Relaxed structures: P-4m2 AlInAs2(100) [zincblende (110)] on Fd-3m MgSc2S4(110)

3 cells of AlInAs2(100) on 1 of MgSc2S4(110), with [011] along [1-10]; the film is strained by +4.9% and +4.1% in the plane and −2.5% along its normal. The learned potential PET-MAD placed the film on the substrate, for up to three pairs of terminations. DFT then relaxed up to 6 Å on each side of the interface, with the rest of the substrate held and the rest of the film rigid, and the same atoms of each slab alone.

The interface (18 Al, 36 As, 18 In, 10 Mg, 40 S and 20 Sc atoms), relaxed in r2SCAN+rVV10:
142
Lattice="7.5195 0 0 0 10.6342 0 0 0 56" pbc="T T F"
S 3.776 6.367 6.85
S 3.757 1.553 7.186
Sc 3.76 4.106 7.37
Mg 3.76 7.926 8.68
S 1.801 9.395 8.926
S 5.714 9.401 8.931
Sc 2.06 1.17 9.028
Sc 5.458 1.175 9.028
S 1.918 3.827 8.982
S 5.599 3.829 8.988
Mg -0.001 5.178 9.254
S 0.001 1.29 10.58
Sc 0 9.346 10.693
S 3.757 1.477 10.8
Sc 3.76 4.069 10.879
S 3.759 6.582 10.902
S 7.518 6.778 10.94
Mg 3.76 0 12.69
Mg 0 2.659 12.69
S 1.991 4.066 12.69
S 5.529 4.066 12.69
Sc 1.88 6.646 12.69
Sc 5.64 6.646 12.69
S 1.769 9.226 12.69
S 5.751 9.226 12.69
S 3.76 6.568 14.459
S 0 6.725 14.459
Sc 3.76 3.988 14.57
Sc 0 9.305 14.57
S 0 1.251 14.681
S 3.76 1.408 14.681
Sc 1.88 1.329 16.45
Sc 5.64 1.329 16.45
S 1.991 3.909 16.45
S 5.529 3.909 16.45
Mg 0 5.317 16.45
Mg 3.76 7.976 16.45
S 1.769 9.383 16.45
S 5.751 9.383 16.45
S 0 1.251 18.219
S 3.76 1.408 18.219
Sc 3.76 3.988 18.33
Sc 0 9.305 18.33
S 3.76 6.568 18.441
S 0 6.725 18.441
S 1.955 4.069 20.09
S 5.583 4.086 20.09
Mg 3.784 10.507 20.113
Mg 7.515 2.614 20.238
Sc 1.883 6.658 20.232
Sc 5.646 6.675 20.246
S 1.744 9.209 20.219
S 5.815 9.213 20.299
Sc 3.784 3.969 21.838
S 3.768 6.562 22.007
S 3.844 1.352 22.063
S -0.001 6.68 22.083
S 7.404 1.175 22.231
Sc 0.104 9.219 22.24
S 1.846 3.862 23.489
Sc 1.965 1.26 23.626
S 5.598 3.751 23.608
S 1.94 9.46 23.877
Sc 5.56 1.326 23.983
Mg 3.956 8.106 24.173
Mg 7.441 5.359 24.26
S 6.045 9.475 24.378
Sc 3.624 4.208 25.158
S 5.156 6.204 25.384
S 3.334 1.752 25.705
As 6.738 1.667 26.578
As 1.598 5.233 26.697
Al 6.164 9.808 26.771
As 3.825 8.939 26.889
Al 1.539 2.606 27.049
Al 3.969 6.556 27.268
In 5.293 2.583 28.733
As 0.023 8.893 28.721
In 0.185 6.211 28.807
In 2.531 9.808 28.922
As 5.176 5.284 28.976
As 2.686 1.832 29.053
Al 6.411 9.691 30.834
As 6.589 1.639 30.854
Al 1.407 2.688 30.95
As 1.556 5.234 30.867
Al 3.927 6.19 30.926
As 4.022 8.746 30.872
As 2.605 1.799 32.91
In 5.169 2.64 32.913
As 5.112 5.344 32.91
In 0.156 6.185 32.913
As 0.099 8.888 32.91
In 2.662 9.73 32.913
As 6.576 1.643 34.93
Al 1.415 2.635 34.928
As 1.563 5.188 34.93
Al 3.921 6.18 34.928
As 4.069 8.733 34.93
Al 6.428 9.725 34.928
As 2.605 1.799 36.945
In 5.169 2.64 36.947
As 5.112 5.344 36.945
In 0.156 6.185 36.947
As 0.099 8.888 36.945
In 2.662 9.73 36.947
As 6.576 1.643 38.964
Al 1.415 2.635 38.962
As 1.563 5.188 38.964
Al 3.921 6.18 38.962
As 4.069 8.733 38.964
Al 6.428 9.725 38.962
As 2.605 1.799 40.979
In 5.169 2.64 40.982
As 5.112 5.344 40.979
In 0.156 6.185 40.982
As 0.099 8.888 40.979
In 2.662 9.73 40.982
As 6.576 1.643 42.998
Al 1.415 2.635 42.996
As 1.563 5.188 42.998
Al 3.921 6.18 42.996
As 4.069 8.733 42.998
Al 6.428 9.725 42.996
As 2.582 1.813 45.02
In 5.16 2.647 44.992
As 5.088 5.357 45.02
In 0.147 6.191 44.992
As 0.075 8.902 45.02
In 2.653 9.736 44.992
As 6.573 1.645 47.062
Al 1.405 2.64 47.09
As 1.56 5.189 47.062
Al 3.912 6.185 47.09
As 4.066 8.734 47.062
Al 6.418 9.73 47.09
In 4.804 2.892 48.544
In 7.31 6.437 48.544
In 2.297 9.982 48.544
As 2.465 1.889 49.181
As 4.972 5.434 49.181
As 7.478 8.978 49.181

The strained slab of P-4m2 AlInAs2(100) [zincblende (110)] alone (18 Al, 36 As and 18 In atoms), relaxed in r2SCAN+rVV10:
72
Lattice="7.5195 0 0 0 10.6342 0 0 0 35.84" pbc="T T F"
As 6.487 1.709 6.63
As 1.475 5.253 6.631
As 3.981 8.799 6.63
Al 1.083 2.871 7.351
Al 3.589 6.417 7.352
Al 6.097 9.961 7.35
In 5.187 2.631 8.765
In 0.174 6.175 8.766
In 2.681 9.72 8.765
As 2.636 1.775 8.899
As 5.142 5.32 8.9
As 0.13 8.865 8.899
As 6.55 1.666 10.865
Al 1.413 2.642 10.911
As 1.537 5.21 10.865
Al 3.92 6.187 10.911
As 4.044 8.756 10.865
Al 6.426 9.731 10.91
As 2.607 1.798 12.912
In 5.171 2.639 12.915
As 5.114 5.343 12.912
In 0.158 6.184 12.915
As 0.101 8.888 12.912
In 2.664 9.729 12.915
As 6.578 1.642 14.931
Al 1.417 2.635 14.929
As 1.565 5.187 14.931
Al 3.923 6.179 14.929
As 4.072 8.732 14.931
Al 6.43 9.724 14.929
As 2.607 1.798 16.946
In 5.171 2.639 16.949
As 5.114 5.343 16.946
In 0.158 6.184 16.949
As 0.101 8.888 16.946
In 2.664 9.729 16.949
As 6.578 1.642 18.965
Al 1.417 2.635 18.963
As 1.565 5.187 18.965
Al 3.923 6.179 18.963
As 4.072 8.732 18.965
Al 6.43 9.724 18.963
As 2.607 1.798 20.98
In 5.171 2.639 20.983
As 5.114 5.343 20.98
In 0.158 6.184 20.983
As 0.101 8.888 20.98
In 2.664 9.729 20.983
As 6.578 1.642 23
Al 1.417 2.635 22.998
As 1.565 5.187 23
Al 3.923 6.179 22.998
As 4.072 8.732 23
Al 6.43 9.724 22.998
As 2.584 1.812 25.022
In 5.162 2.646 24.994
As 5.09 5.356 25.022
In 0.149 6.191 24.994
As 0.077 8.901 25.022
In 2.655 9.735 24.994
As 6.575 1.644 27.064
Al 1.407 2.64 27.091
As 1.562 5.189 27.064
Al 3.914 6.184 27.091
As 4.069 8.733 27.064
Al 6.42 9.729 27.091
In 4.806 2.892 28.545
In 7.312 6.436 28.545
In 2.299 9.981 28.545
As 2.467 1.888 29.182
As 4.974 5.433 29.182
As 7.48 8.978 29.182

The interface (18 Al, 36 As, 18 In, 10 Mg, 40 S and 20 Sc atoms), relaxed in r2SCAN+rVV10:
142
Lattice="7.5195 0 0 0 10.6342 0 0 0 56" pbc="T T F"
S 3.776 6.367 6.744
S 3.757 1.553 7.08
Sc 3.76 4.106 7.264
Mg 3.76 7.926 8.574
S 1.801 9.395 8.82
S 5.714 9.401 8.825
Sc 2.06 1.17 8.922
Sc 5.458 1.175 8.922
S 1.918 3.827 8.876
S 5.599 3.829 8.882
Mg -0.001 5.178 9.148
S 0.001 1.29 10.474
Sc 0 9.346 10.587
S 3.757 1.477 10.694
Sc 3.76 4.069 10.773
S 3.759 6.582 10.796
S 7.518 6.778 10.834
Mg 3.76 0 12.584
Mg 0 2.659 12.584
S 1.991 4.066 12.584
S 5.529 4.066 12.584
Sc 1.88 6.646 12.584
Sc 5.64 6.646 12.584
S 1.769 9.226 12.584
S 5.751 9.226 12.584
S 3.76 6.568 14.353
S 0 6.725 14.353
Sc 3.76 3.988 14.464
Sc 0 9.305 14.464
S 0 1.251 14.575
S 3.76 1.408 14.575
Sc 1.88 1.329 16.344
Sc 5.64 1.329 16.344
S 1.991 3.909 16.344
S 5.529 3.909 16.344
Mg 0 5.317 16.344
Mg 3.76 7.976 16.344
S 1.769 9.383 16.344
S 5.751 9.383 16.344
S 0 1.251 18.113
S 3.76 1.408 18.113
Sc 3.76 3.988 18.224
Sc 0 9.305 18.224
S 3.76 6.568 18.335
S 0 6.725 18.335
S 1.959 4.06 20.013
S 5.576 4.08 20
Mg 3.787 10.498 19.995
Mg 7.513 2.604 20.143
Sc 1.881 6.657 20.117
Sc 5.65 6.672 20.128
S 1.748 9.205 20.112
S 5.82 9.211 20.186
Sc 3.78 3.978 21.758
S 3.867 1.354 21.934
S 3.769 6.557 21.878
S 0.008 6.676 21.955
Sc 0.097 9.224 22.141
S 7.448 1.183 22.151
Sc 2.025 1.236 23.52
S 5.62 3.701 23.511
S 1.887 3.886 23.514
S 1.935 9.429 23.819
Sc 5.543 1.27 23.891
Mg 3.969 8.068 23.986
Mg 7.377 5.369 24.095
S 6.008 9.45 24.174
Sc 3.724 4.153 25.127
S 5.179 6.221 25.209
S 3.49 1.653 25.521
As 6.62 1.705 26.685
As 1.597 5.215 26.778
As 3.771 8.964 26.918
In 6.304 9.69 26.909
In 1.551 2.522 27.2
In 3.993 6.457 27.433
As 0.443 8.591 28.743
Al 5.458 2.451 28.817
Al 0.409 6.03 28.832
As 5.585 5.002 28.933
Al 2.792 9.638 28.984
As 3.072 1.528 29.056
As 6.584 1.628 30.902
As 1.557 5.229 30.913
As 4.037 8.728 30.944
In 6.625 9.54 30.867
In 1.6 2.545 30.99
In 4.134 6.025 30.952
As 3.022 1.499 32.95
Al 5.38 2.491 32.948
As 5.528 5.043 32.95
Al 0.367 6.036 32.948
As 0.515 8.588 32.95
Al 2.873 9.58 32.948
As 6.57 1.654 34.965
In 1.614 2.495 34.967
As 1.557 5.199 34.965
In 4.121 6.04 34.967
As 4.064 8.744 34.965
In 6.627 9.585 34.967
As 3.022 1.499 36.984
Al 5.38 2.491 36.982
As 5.528 5.043 36.984
Al 0.367 6.036 36.982
As 0.515 8.588 36.984
Al 2.873 9.58 36.982
As 6.57 1.654 38.999
In 1.614 2.495 39.002
As 1.557 5.199 38.999
In 4.121 6.04 39.002
As 4.064 8.744 38.999
In 6.627 9.585 39.002
As 3.022 1.499 41.018
Al 5.38 2.491 41.016
As 5.528 5.043 41.018
Al 0.367 6.036 41.016
As 0.515 8.588 41.018
Al 2.873 9.58 41.016
As 6.57 1.654 43.033
In 1.614 2.495 43.036
As 1.557 5.199 43.033
In 4.121 6.04 43.036
As 4.064 8.744 43.033
In 6.627 9.585 43.036
Al 5.371 2.5 45.031
Al 0.358 6.045 45.031
Al 2.864 9.59 45.031
As 3.002 1.518 45.076
As 5.508 5.062 45.076
As 0.495 8.607 45.076
As 6.596 1.635 47.033
As 1.583 5.18 47.033
As 4.09 8.725 47.033
In 1.626 2.49 47.169
In 4.133 6.035 47.169
In 6.639 9.58 47.169
Al 5.061 2.713 48.594
Al 0.048 6.258 48.594
Al 2.554 9.803 48.594
As 2.939 1.556 49.29
As 5.446 5.101 49.29
As 0.432 8.645 49.29

The strained slab of P-4m2 AlInAs2(100) [zincblende (110)] alone (18 Al, 36 As and 18 In atoms), relaxed in r2SCAN+rVV10:
72
Lattice="7.5195 0 0 0 10.6342 0 0 0 35.84" pbc="T T F"
As 6.446 1.721 6.659
As 1.433 5.265 6.66
As 3.94 8.809 6.66
In 1.264 2.726 7.284
In 3.771 6.27 7.284
In 6.278 9.815 7.283
As 3.031 1.48 8.764
Al 5.396 2.467 8.753
As 5.538 5.024 8.765
Al 0.383 6.011 8.753
As 0.525 8.569 8.764
Al 2.889 9.556 8.753
As 6.558 1.641 10.82
In 1.619 2.477 10.83
As 1.544 5.185 10.82
In 4.126 6.021 10.831
As 4.051 8.73 10.82
In 6.632 9.566 10.83
As 3.025 1.481 12.843
Al 5.383 2.473 12.841
As 5.532 5.026 12.843
Al 0.37 6.018 12.841
As 0.519 8.571 12.843
Al 2.877 9.563 12.841
As 6.574 1.637 14.858
In 1.618 2.478 14.861
As 1.561 5.182 14.858
In 4.125 6.023 14.861
As 4.067 8.726 14.858
In 6.631 9.568 14.861
As 3.025 1.481 16.877
Al 5.383 2.473 16.875
As 5.532 5.026 16.877
Al 0.37 6.018 16.875
As 0.519 8.571 16.877
Al 2.877 9.563 16.875
As 6.574 1.637 18.892
In 1.618 2.478 18.895
As 1.561 5.182 18.892
In 4.125 6.023 18.895
As 4.067 8.726 18.892
In 6.631 9.568 18.895
As 3.025 1.481 20.912
Al 5.383 2.473 20.91
As 5.532 5.026 20.912
Al 0.37 6.018 20.91
As 0.519 8.571 20.912
Al 2.877 9.563 20.91
As 6.574 1.637 22.927
In 1.618 2.478 22.929
As 1.561 5.182 22.927
In 4.125 6.023 22.929
As 4.067 8.726 22.927
In 6.631 9.568 22.929
Al 5.374 2.483 24.925
Al 0.361 6.028 24.925
Al 2.868 9.572 24.925
As 3.006 1.5 24.97
As 5.512 5.045 24.97
As 0.499 8.59 24.97
As 6.6 1.618 26.927
As 1.587 5.163 26.927
As 4.094 8.707 26.927
In 1.63 2.473 27.062
In 4.137 6.017 27.062
In 6.643 9.562 27.062
Al 5.065 2.696 28.488
Al 0.052 6.24 28.488
Al 2.558 9.785 28.488
As 2.943 1.538 29.184
As 5.449 5.083 29.184
As 0.436 8.628 29.184
